Relaxed structures: K2HfPoO6

In K2HfPoO6, every Hf atom was replaced by Ti or Zr. Each began in the structure of K2HfPoO6, and the atoms and the lattice relaxed within its symmetry.

K2HfPoO6 (Fm-3m), relaxed in PBEsol (VASP):
{"group": "Fm-3m", "cell": {"a": 8.19}, "sites": [["Hf", "4a", 0, 0, 0], ["K", "8c", 0.25, 0.25, 0.25], ["O", "24e", 0, 0, 0.2511], ["Po", "4b", 0, 0, 0.5]]}

K2HfPoO6 (Fm-3m), relaxed in SCAN (VASP):
{"group": "Fm-3m", "cell": {"a": 8.175}, "sites": [["Hf", "4a", 0, 0, 0], ["K", "8c", 0.25, 0.25, 0.25], ["O", "24e", 0, 0, 0.2513], ["Po", "4b", 0, 0, 0.5]]}

K2HfPoO6 (Fm-3m), relaxed in SCAN+rVV10 (VASP):
{"group": "Fm-3m", "cell": {"a": 8.166}, "sites": [["Hf", "4a", 0, 0, 0], ["K", "8c", 0.25, 0.25, 0.25], ["O", "24e", 0, 0, 0.2511], ["Po", "4b", 0, 0, 0.5]]}

K2HfPoO6 (Fm-3m), relaxed in HSE06 (VASP):
{"group": "Fm-3m", "cell": {"a": 8.167}, "sites": [["Hf", "4a", 0, 0, 0], ["K", "8c", 0.25, 0.25, 0.25], ["O", "24e", 0, 0, 0.2529], ["Po", "4b", 0, 0, 0.5]]}

K2HfPoO6 (Fm-3m), relaxed in AM05 (SIESTA):
{"group": "Fm-3m", "cell": {"a": 8.275}, "sites": [["Hf", "4a", 0, 0, 0], ["K", "8c", 0.25, 0.25, 0.25], ["O", "24e", 0, 0, 0.2483], ["Po", "4b", 0, 0, 0.5]]}

K2TiPoO6 (Fm-3m), relaxed in PBEsol (VASP):
{"group": "Fm-3m", "cell": {"a": 8.009}, "sites": [["K", "8c", 0.25, 0.25, 0.25], ["O", "24e", 0, 0, 0.2449], ["Po", "4b", 0, 0, 0.5], ["Ti", "4a", 0, 0, 0]]}

K2TiPoO6 (Fm-3m), relaxed in SCAN (VASP):
{"group": "Fm-3m", "cell": {"a": 8.011}, "sites": [["K", "8c", 0.25, 0.25, 0.25], ["O", "24e", 0, 0, 0.2456], ["Po", "4b", 0, 0, 0.5], ["Ti", "4a", 0, 0, 0]]}

K2TiPoO6 (Fm-3m), relaxed in HSE06 (VASP):
{"group": "Fm-3m", "cell": {"a": 7.973}, "sites": [["K", "8c", 0.25, 0.25, 0.25], ["O", "24e", 0, 0, 0.2464], ["Po", "4b", 0, 0, 0.5], ["Ti", "4a", 0, 0, 0]]}

K2ZrPoO6 (Fm-3m), relaxed in PBEsol (VASP):
{"group": "Fm-3m", "cell": {"a": 8.232}, "sites": [["K", "8c", 0.25, 0.25, 0.25], ["O", "24e", 0, 0, 0.2523], ["Po", "4b", 0, 0, 0.5], ["Zr", "4a", 0, 0, 0]]}

K2ZrPoO6 (Fm-3m), relaxed in SCAN (VASP):
{"group": "Fm-3m", "cell": {"a": 8.232}, "sites": [["K", "8c", 0.25, 0.25, 0.25], ["O", "24e", 0, 0, 0.2529], ["Po", "4b", 0, 0, 0.5], ["Zr", "4a", 0, 0, 0]]}

K2ZrPoO6 (Fm-3m), relaxed in SCAN+rVV10 (VASP):
{"group": "Fm-3m", "cell": {"a": 8.223}, "sites": [["K", "8c", 0.25, 0.25, 0.25], ["O", "24e", 0, 0, 0.2527], ["Po", "4b", 0, 0, 0.5], ["Zr", "4a", 0, 0, 0]]}

K2ZrPoO6 (Fm-3m), relaxed in HSE06 (VASP):
{"group": "Fm-3m", "cell": {"a": 8.209}, "sites": [["K", "8c", 0.25, 0.25, 0.25], ["O", "24e", 0, 0, 0.254], ["Po", "4b", 0, 0, 0.5], ["Zr", "4a", 0, 0, 0]]}

K2ZrPoO6 (Fm-3m), relaxed in AM05 (SIESTA):
{"group": "Fm-3m", "cell": {"a": 8.308}, "sites": [["K", "8c", 0.25, 0.25, 0.25], ["O", "24e", 0, 0, 0.2495], ["Po", "4b", 0, 0, 0.5], ["Zr", "4a", 0, 0, 0]]}
